Relaxed structures from a DFT study of Zr(NMe2)4 adsorbed on Si0.5Ge0.5(100)-(2×1), with one H on each dimer atom

They can include metastable forms and reference structures, such as a clean host or a free molecule. Learned potentials proposed many of the starting structures, and made any amorphous part.

A slab (C8Ge28H48N4Si28Zr), relaxed in r2SCAN+rVV10 with the first 32 atoms held:
117
Lattice="11.0667 0 0 0 11.0667 0 0 0 35" pbc="T T F"
H 3.598 0.842 5.015
H 9.121 0.841 5.006
H 4.704 1.916 5.021
H 10.257 1.954 5.036
H 0.807 3.582 5.037
H 6.372 3.599 5.017
H 1.93 4.685 5.029
H 7.483 4.721 5.046
H 9.133 6.326 5.044
H 3.584 6.371 5
H 4.724 7.489 5.036
H 10.237 7.505 5.044
H 0.831 9.102 5.049
H 6.342 9.119 5.042
H 1.928 10.234 5.017
H 7.467 10.225 5.018
Ge 2.767 0 5.959
Ge 8.3 0 5.959
Si 0 2.767 5.959
Ge 5.533 2.767 5.959
Ge 2.767 5.533 5.959
Si 8.3 5.533 5.959
Si 0 8.3 5.959
Si 5.533 8.3 5.959
Si 1.383 1.383 7.343
Ge 6.917 1.383 7.343
Si 4.15 4.15 7.343
Ge 9.683 4.15 7.343
Si 1.383 6.917 7.343
Si 6.917 6.917 7.343
Ge 4.15 9.683 7.343
Ge 9.683 9.683 7.343
Si 2.726 2.805 8.675
Si 0.053 5.511 8.702
Ge 5.532 5.535 8.72
Ge 2.753 8.277 8.742
Si 8.256 8.303 8.687
Si 5.548 11.048 8.715
Ge 0.001 0.045 8.761
Ge 8.332 2.74 8.787
Ge 4.118 1.385 9.99
Ge 9.666 6.9 9.979
Si 1.372 4.127 10.137
Si 6.932 4.165 10.057
Si 1.398 9.701 10.059
Si 9.72 1.4 10.227
Ge 4.16 6.917 10.224
Ge 6.903 9.665 10.168
Si 8.286 5.541 11.349
Ge 5.53 2.787 11.367
Ge 11.048 8.324 11.357
Si 2.775 11.05 11.364
Si 0.044 2.764 11.581
Ge 2.73 5.489 11.625
Si 5.534 8.303 11.642
Ge 8.342 11.059 11.624
Si 1.464 1.284 12.824
Ge 9.641 4.24 12.848
Si 6.994 6.836 12.829
Ge 6.834 1.44 12.911
Ge 1.28 6.989 12.922
Si 9.777 9.612 12.905
Si 4.082 9.767 12.855
Ge 4.227 4.078 12.973
Si 5.016 0.457 14.104
Ge 7.792 3.313 14.147
Si 6.093 5.072 14.109
Si 10.516 6.062 14.132
Ge 8.789 7.789 14.11
Ge 2.251 8.869 14.127
Si 0.505 10.59 14.067
Ge 3.266 2.162 14.155
H 5.412 0.074 15.489
H 2.331 5.205 15.522
H 5.811 5.495 15.511
H 10.846 5.678 15.534
H 8.343 8.159 15.534
H 0.157 11.003 15.46
H 2.834 2.471 15.598
H 8.195 2.968 15.591
H 2.572 8.508 15.59
H 3.598 6.342 16.016
C 2.972 5.518 16.366
H 4.824 8.832 16.391
H 3.035 10.734 16.353
H 3.634 4.665 16.588
H 0.047 8.088 16.797
H 0.657 4.487 17.197
C 2.973 10.566 17.443
N 2.195 5.913 17.51
C 4.625 8.811 17.476
H 10.084 9.345 17.495
H 9.677 7.632 17.72
C 10.513 8.348 17.679
H 4.822 7.784 17.818
N 3.268 9.204 17.795
H 1.961 10.83 17.759
H 3.679 0.206 17.906
C 1.34 4.845 17.983
H 5.368 9.461 17.961
H 1.92 3.975 18.329
Zr 2.184 7.661 18.621
H 0.719 5.183 18.822
N 0.256 8.319 18.88
H 10.141 9.673 19.992
C 10.564 8.659 20.06
H 9.719 7.97 20.217
H 2.658 5.215 20.51
N 2.956 7.294 20.492
H 3.449 9.315 20.789
H 0.135 8.617 20.945
C 3.081 6.005 21.135
H 4.133 5.747 21.328
C 3.533 8.351 21.298
H 4.6 8.173 21.503
H 2.559 5.982 22.104
H 3.026 8.44 22.271

A slab (C8Ge28H48N4Si28Zr), relaxed in r2SCAN+rVV10 with the first 32 atoms held:
117
Lattice="11.0667 0 0 0 11.0667 0 0 0 35" pbc="T T F"
H 3.598 0.842 5.015
H 9.121 0.841 5.006
H 4.704 1.916 5.021
H 10.257 1.954 5.036
H 0.807 3.582 5.037
H 6.372 3.599 5.017
H 1.93 4.685 5.029
H 7.483 4.721 5.046
H 9.133 6.326 5.044
H 3.584 6.371 5
H 4.724 7.489 5.036
H 10.237 7.505 5.044
H 0.831 9.102 5.049
H 6.342 9.119 5.042
H 1.928 10.234 5.017
H 7.467 10.225 5.018
Ge 2.767 0 5.959
Ge 8.3 0 5.959
Si 0 2.767 5.959
Ge 5.533 2.767 5.959
Ge 2.767 5.533 5.959
Si 8.3 5.533 5.959
Si 0 8.3 5.959
Si 5.533 8.3 5.959
Si 1.383 1.383 7.343
Ge 6.917 1.383 7.343
Si 4.15 4.15 7.343
Ge 9.683 4.15 7.343
Si 1.383 6.917 7.343
Si 6.917 6.917 7.343
Ge 4.15 9.683 7.343
Ge 9.683 9.683 7.343
Si 2.725 2.806 8.674
Si 0.047 5.513 8.703
Ge 5.535 5.531 8.721
Ge 2.756 8.278 8.74
Si 8.259 8.304 8.689
Si 5.552 11.045 8.714
Ge 11.061 0.046 8.76
Ge 8.332 2.741 8.788
Ge 4.122 1.383 9.982
Ge 9.663 6.901 9.99
Si 1.395 9.701 10.05
Si 1.363 4.125 10.132
Si 6.935 4.162 10.065
Si 9.71 1.397 10.232
Ge 4.168 6.921 10.219
Ge 6.912 9.67 10.173
Si 2.765 11.06 11.346
Ge 5.544 2.763 11.368
Si 8.275 5.549 11.364
Ge 11.057 8.326 11.36
Si 0.03 2.763 11.579
Ge 2.73 5.492 11.6
Si 5.545 8.308 11.641
Ge 8.342 11.06 11.651
Si 1.453 1.284 12.816
Si 4.083 9.78 12.819
Ge 4.222 4.074 12.925
Ge 9.628 4.24 12.851
Si 6.992 6.847 12.862
Ge 1.294 6.981 12.917
Si 9.789 9.604 12.917
Ge 6.831 1.437 12.962
Si 4.969 0.461 14.108
Ge 3.246 2.189 14.132
Si 6.043 5.08 14.106
Si 10.536 6.047 14.127
Ge 8.819 7.781 14.13
Ge 2.284 8.867 14.108
Si 0.527 10.578 14.069
Ge 7.771 3.344 14.171
H 5.259 0.036 15.508
H 8.729 0.342 15.539
H 5.654 5.465 15.493
H 10.885 5.642 15.52
H 2.713 8.528 15.545
H 0.202 10.977 15.469
H 2.821 2.533 15.569
H 8.187 3.042 15.62
H 8.469 8.148 15.584
H 7.47 10.27 16.046
C 8.105 0.022 16.394
H 8.021 5.877 16.362
H 6.241 7.767 16.482
H 7.451 0.873 16.64
H 0.059 8.612 16.743
H 10.449 1.032 17.207
C 8.132 6.034 17.45
H 1.061 7.294 17.366
N 8.904 10.676 17.516
C 6.48 7.786 17.558
C 0.643 8.283 17.611
H 9.157 5.774 17.719
H 1.49 8.979 17.715
N 7.847 7.393 17.824
H 7.449 5.322 17.938
H 6.294 8.812 17.91
C 9.77 0.668 17.994
H 5.756 7.134 18.069
H 9.199 1.536 18.36
Zr 8.957 8.93 18.623
H 10.399 0.314 18.822
N 10.886 8.24 18.801
H 0.957 6.779 19.817
C 0.559 7.795 19.958
H 1.418 8.449 20.172
N 8.258 9.281 20.528
H 8.557 0.292 20.568
H 7.788 7.253 20.813
H 10.984 7.786 20.842
C 8.155 10.559 21.195
C 7.722 8.208 21.341
H 7.11 10.815 21.43
H 6.664 8.376 21.595
H 8.71 10.567 22.146
H 8.27 8.106 22.289

A slab (C8Ge28H48N4Si28Zr), relaxed in r2SCAN+rVV10 with the first 32 atoms held:
117
Lattice="11.0667 0 0 0 11.0667 0 0 0 35" pbc="T T F"
H 3.598 0.842 5.015
H 9.121 0.841 5.006
H 4.704 1.916 5.021
H 10.257 1.954 5.036
H 0.807 3.582 5.037
H 6.372 3.599 5.017
H 1.93 4.685 5.029
H 7.483 4.721 5.046
H 9.133 6.326 5.044
H 3.584 6.371 5
H 4.724 7.489 5.036
H 10.237 7.505 5.044
H 0.831 9.102 5.049
H 6.342 9.119 5.042
H 1.928 10.234 5.017
H 7.467 10.225 5.018
Ge 2.767 0 5.959
Ge 8.3 0 5.959
Si 0 2.767 5.959
Ge 5.533 2.767 5.959
Ge 2.767 5.533 5.959
Si 8.3 5.533 5.959
Si 0 8.3 5.959
Si 5.533 8.3 5.959
Si 1.383 1.383 7.343
Ge 6.917 1.383 7.343
Si 4.15 4.15 7.343
Ge 9.683 4.15 7.343
Si 1.383 6.917 7.343
Si 6.917 6.917 7.343
Ge 4.15 9.683 7.343
Ge 9.683 9.683 7.343
Si 2.727 2.805 8.675
Si 0.051 5.512 8.702
Ge 5.534 5.532 8.721
Ge 2.755 8.277 8.741
Si 8.256 8.305 8.688
Si 5.549 11.048 8.716
Ge 11.062 0.045 8.759
Ge 8.331 2.741 8.787
Ge 4.121 1.385 9.991
Ge 9.663 6.9 9.981
Si 1.371 4.126 10.133
Si 6.931 4.162 10.063
Si 1.395 9.701 10.051
Si 9.711 1.395 10.229
Ge 4.167 6.92 10.222
Ge 6.905 9.668 10.172
Ge 5.538 2.773 11.378
Si 8.278 5.547 11.353
Ge 11.052 8.324 11.354
Si 2.767 11.053 11.353
Si 0.036 2.761 11.571
Ge 2.737 5.489 11.613
Si 5.538 8.307 11.646
Ge 8.336 11.059 11.643
Si 1.454 1.285 12.814
Ge 9.635 4.237 12.835
Si 6.992 6.839 12.849
Si 4.08 9.779 12.839
Ge 1.29 6.986 12.912
Si 9.781 9.603 12.908
Ge 6.828 1.435 12.955
Ge 4.227 4.077 12.959
Si 4.98 0.457 14.122
Ge 3.245 2.176 14.144
Si 6.071 5.08 14.123
Si 10.537 6.04 14.118
Ge 8.816 7.769 14.115
Ge 2.261 8.873 14.115
Si 0.505 10.591 14.065
Ge 7.791 3.332 14.159
H 5.278 0.038 15.526
H 5.735 5.501 15.515
H 10.876 5.642 15.516
H 0.146 11.011 15.453
H 2.801 2.502 15.578
H 8.245 3.013 15.593
H 8.423 8.118 15.556
H 2.649 8.512 15.556
H 5.772 8.679 15.685
H 5.315 2.96 16.309
H 7.517 10.461 16.364
C 5.639 8.515 16.771
H 2.619 0.026 16.912
H 6.54 1.812 16.861
H 4.613 8.179 16.935
H 6.318 7.695 17.05
C 5.792 2.529 17.209
H 1.497 9.81 17.381
C 7.27 10.166 17.398
N 5.904 9.707 17.531
H 3.314 3.335 17.726
H 6.327 3.356 17.703
H 7.994 9.395 17.703
C 2.018 10.707 17.747
H 1.25 0.399 17.969
H 7.453 11.042 18.04
N 4.832 1.899 18.075
C 3.845 2.843 18.556
Zr 4.814 10.988 18.714
N 2.851 10.418 18.896
H 3.092 2.339 19.171
H 4.299 3.639 19.166
H 1.577 8.972 19.762
C 2.085 9.915 20.012
H 1.304 10.627 20.324
H 6.708 9.107 20.369
N 5.601 10.87 20.609
H 2.738 9.732 20.867
C 6.515 9.875 21.122
H 4.655 1.597 21.166
H 7.481 10.318 21.412
C 5.343 0.851 21.574
H 6.264 1.379 21.866
H 6.11 9.376 22.016
H 4.89 0.451 22.494

A slab (C8Ge28H48N4Si28Zr), relaxed in r2SCAN+rVV10 with the first 32 atoms held:
117
Lattice="11.0667 0 0 0 11.0667 0 0 0 35" pbc="T T F"
H 3.598 0.842 5.015
H 9.121 0.841 5.006
H 4.704 1.916 5.021
H 10.257 1.954 5.036
H 0.807 3.582 5.037
H 6.372 3.599 5.017
H 1.93 4.685 5.029
H 7.483 4.721 5.046
H 9.133 6.326 5.044
H 3.584 6.371 5
H 4.724 7.489 5.036
H 10.237 7.505 5.044
H 0.831 9.102 5.049
H 6.342 9.119 5.042
H 1.928 10.234 5.017
H 7.467 10.225 5.018
Ge 2.767 0 5.959
Ge 8.3 0 5.959
Si 0 2.767 5.959
Ge 5.533 2.767 5.959
Ge 2.767 5.533 5.959
Si 8.3 5.533 5.959
Si 0 8.3 5.959
Si 5.533 8.3 5.959
Si 1.383 1.383 7.343
Ge 6.917 1.383 7.343
Si 4.15 4.15 7.343
Ge 9.683 4.15 7.343
Si 1.383 6.917 7.343
Si 6.917 6.917 7.343
Ge 4.15 9.683 7.343
Ge 9.683 9.683 7.343
Si 2.727 2.806 8.675
Si 0.052 5.513 8.701
Ge 5.535 5.532 8.722
Ge 2.755 8.276 8.743
Si 8.255 8.305 8.688
Si 5.549 11.047 8.715
Ge 11.063 0.046 8.759
Ge 8.33 2.741 8.788
Ge 4.121 1.385 9.989
Ge 9.664 6.9 9.979
Si 1.372 4.13 10.132
Si 6.931 4.162 10.065
Si 1.395 9.701 10.052
Si 9.711 1.395 10.229
Ge 4.167 6.919 10.223
Ge 6.901 9.665 10.172
Ge 5.535 2.775 11.378
Si 8.281 5.548 11.352
Ge 11.047 8.326 11.353
Si 2.77 11.053 11.353
Si 0.038 2.766 11.567
Ge 2.736 5.491 11.617
Ge 8.332 11.057 11.638
Si 5.538 8.304 11.651
Si 1.454 1.289 12.805
Ge 9.638 4.238 12.834
Si 6.995 6.834 12.849
Si 4.077 9.774 12.846
Ge 6.829 1.436 12.949
Ge 1.286 6.991 12.911
Si 9.771 9.601 12.908
Ge 4.229 4.079 12.965
Si 4.986 0.455 14.122
Ge 3.243 2.174 14.143
Si 6.08 5.075 14.123
Si 10.539 6.041 14.119
Ge 8.807 7.771 14.13
Ge 2.238 8.89 14.111
Si 0.492 10.603 14.052
Ge 7.794 3.329 14.156
H 0.154 11.014 15.449
H 5.328 0.03 15.511
H 5.783 5.495 15.528
H 10.917 5.62 15.499
H 2.779 2.5 15.572
H 8.234 3.007 15.595
H 5.143 7.939 15.568
H 8.389 8.138 15.563
H 2.58 8.571 15.57
H 3.45 6.1 16.152
H 6.024 2.381 16.468
H 4.681 3.508 16.723
C 5.238 8.093 16.66
H 6.252 8.45 16.855
H 4.531 8.894 16.924
C 5.433 2.905 17.237
C 3.646 6.37 17.206
H 9.741 6.78 17.29
H 9.059 5.154 17.419
N 4.982 6.885 17.395
H 2.875 7.095 17.507
H 4.904 2.128 17.812
H 3.49 5.464 17.809
C 9.264 6.07 17.982
H 7.98 2.495 18.075
N 6.258 3.734 18.074
N 8.047 6.614 18.537
Zr 6.192 5.725 18.584
H 8.686 8.629 18.569
C 7.283 2.985 18.771
H 10.006 5.832 18.761
C 8.28 7.856 19.24
H 6.857 2.204 19.421
H 7.883 3.648 19.41
H 7.347 8.245 19.663
H 8.992 7.735 20.071
H 4.808 7.901 20.207
N 5.4 5.906 20.486
C 4.813 7.131 20.983
H 5.797 3.933 21.09
H 3.771 6.981 21.305
C 5.358 4.856 21.479
H 4.326 4.625 21.785
H 5.364 7.528 21.85
H 5.91 5.131 22.391

A slab (C8Ge28H48N4Si28Zr), relaxed in r2SCAN+rVV10 with the first 32 atoms held:
117
Lattice="11.0667 0 0 0 11.0667 0 0 0 35" pbc="T T F"
H 3.598 0.842 5.015
H 9.121 0.841 5.006
H 4.704 1.916 5.021
H 10.257 1.954 5.036
H 0.807 3.582 5.037
H 6.372 3.599 5.017
H 1.93 4.685 5.029
H 7.483 4.721 5.046
H 9.133 6.326 5.044
H 3.584 6.371 5
H 4.724 7.489 5.036
H 10.237 7.505 5.044
H 0.831 9.102 5.049
H 6.342 9.119 5.042
H 1.928 10.234 5.017
H 7.467 10.225 5.018
Ge 2.767 0 5.959
Ge 8.3 0 5.959
Si 0 2.767 5.959
Ge 5.533 2.767 5.959
Ge 2.767 5.533 5.959
Si 8.3 5.533 5.959
Si 0 8.3 5.959
Si 5.533 8.3 5.959
Si 1.383 1.383 7.343
Ge 6.917 1.383 7.343
Si 4.15 4.15 7.343
Ge 9.683 4.15 7.343
Si 1.383 6.917 7.343
Si 6.917 6.917 7.343
Ge 4.15 9.683 7.343
Ge 9.683 9.683 7.343
Si 2.739 2.802 8.678
Si 0.036 5.518 8.706
Ge 5.535 5.531 8.72
Ge 2.761 8.272 8.737
Si 8.262 8.291 8.689
Si 5.544 11.059 8.716
Ge 11.055 0.053 8.753
Ge 8.331 2.743 8.791
Ge 4.147 1.411 10.024
Ge 9.638 6.879 10.022
Si 1.396 9.704 10.025
Si 1.36 4.121 10.107
Si 6.93 4.167 10.069
Ge 6.912 9.672 10.141
Si 9.708 1.396 10.232
Ge 4.171 6.913 10.222
Ge 11.062 8.328 11.334
Si 2.762 11.056 11.331
Ge 5.6 2.781 11.439
Si 8.256 5.505 11.422
Si 0.026 2.786 11.563
Ge 2.719 5.471 11.585
Si 5.554 8.323 11.616
Ge 8.313 11.059 11.627
Si 1.434 1.281 12.78
Si 4.075 9.772 12.803
Ge 9.596 4.174 12.892
Si 6.998 6.88 12.872
Ge 1.295 6.985 12.889
Si 9.792 9.623 12.868
Ge 6.909 1.46 13.014
Ge 4.199 4.057 12.952
Si 4.995 0.444 14.07
Ge 3.229 2.135 14.115
Si 10.545 6.027 14.081
Ge 8.859 7.798 14.101
Ge 2.256 8.882 14.092
Si 0.503 10.597 14.051
Si 5.396 5.734 14.171
H 4.326 6.78 14.295
Ge 8.162 2.982 14.5
H 9.269 1.957 14.917
H 0.161 11.002 15.449
H 10.939 5.689 15.477
H 8.487 8.238 15.53
H 2.654 8.542 15.544
H 5.225 11.056 15.475
H 2.76 2.434 15.553
H 7.216 0.919 15.998
H 3.519 5.368 15.999
N 5.667 5.449 15.973
H 6.725 7.284 16.162
H 4.331 3.821 16.29
H 4.975 7.433 16.389
C 4.382 4.893 16.484
C 5.846 6.795 16.582
H 8.612 0.346 16.915
C 7.628 0.833 17.001
Zr 7.363 4.087 17.155
H 0.124 4.712 17.306
H 10.087 6.883 17.271
H 10.236 3.243 17.538
H 6.973 0.159 17.576
N 7.734 2.123 17.64
N 9.122 5.03 17.567
H 4.324 5.063 17.557
H 5.959 6.694 17.665
H 8.383 7.001 17.706
C 10.339 4.283 17.85
C 9.296 6.432 17.885
H 5.16 2.622 18.626
H 10.583 4.31 18.922
N 6.256 4.396 18.899
H 9.577 6.567 18.941
H 9.217 1.464 18.994
C 8.231 1.952 18.998
C 5.262 3.442 19.342
H 8.334 2.91 19.513
H 4.268 3.901 19.468
H 7.555 1.322 19.594
H 7.232 6.127 19.593
C 6.445 5.43 19.89
H 5.526 6.017 20.061
H 5.534 3.006 20.315
H 6.732 5.006 20.865

The free adsorbate (C8H24N4Zr), relaxed in r2SCAN+rVV10:
37
C8H24N4Zr
Zr 0.005 0.015 -0.007
C -2.74 0.725 -0.931
N -1.925 0.668 0.265
C -2.67 1.005 1.454
H -3.601 0.04 -0.878
H -3.135 1.736 -1.111
H -2.155 0.442 -1.815
H -3.079 2.025 1.402
H -2.029 0.942 2.334
H -3.523 0.326 1.609
C 0.779 -2.05 -2.319
N 0.009 -1.702 -1.148
C -0.961 -2.721 -0.81
H 0.138 -2.196 -3.202
H 1.494 -1.259 -2.556
H 1.345 -2.983 -2.174
H -1.556 -2.418 0.06
H -0.482 -3.68 -0.561
H -1.665 -2.912 -1.635
C 0.728 2.762 -1.53
N 1.081 1.487 -0.954
C 2.507 1.238 -0.984
H -0.351 2.914 -1.482
H 1.035 2.831 -2.585
H 1.21 3.598 -1
H 2.743 0.273 -0.514
H 2.899 1.201 -2.012
H 3.074 2.008 -0.441
C 1.345 0.712 2.631
N 0.805 -0.381 1.85
C 1.006 -1.659 2.492
H 1.202 1.667 2.115
H 0.857 0.791 3.614
H 2.425 0.594 2.814
H 0.599 -2.466 1.878
H 2.073 -1.871 2.658
H 0.513 -1.701 3.475
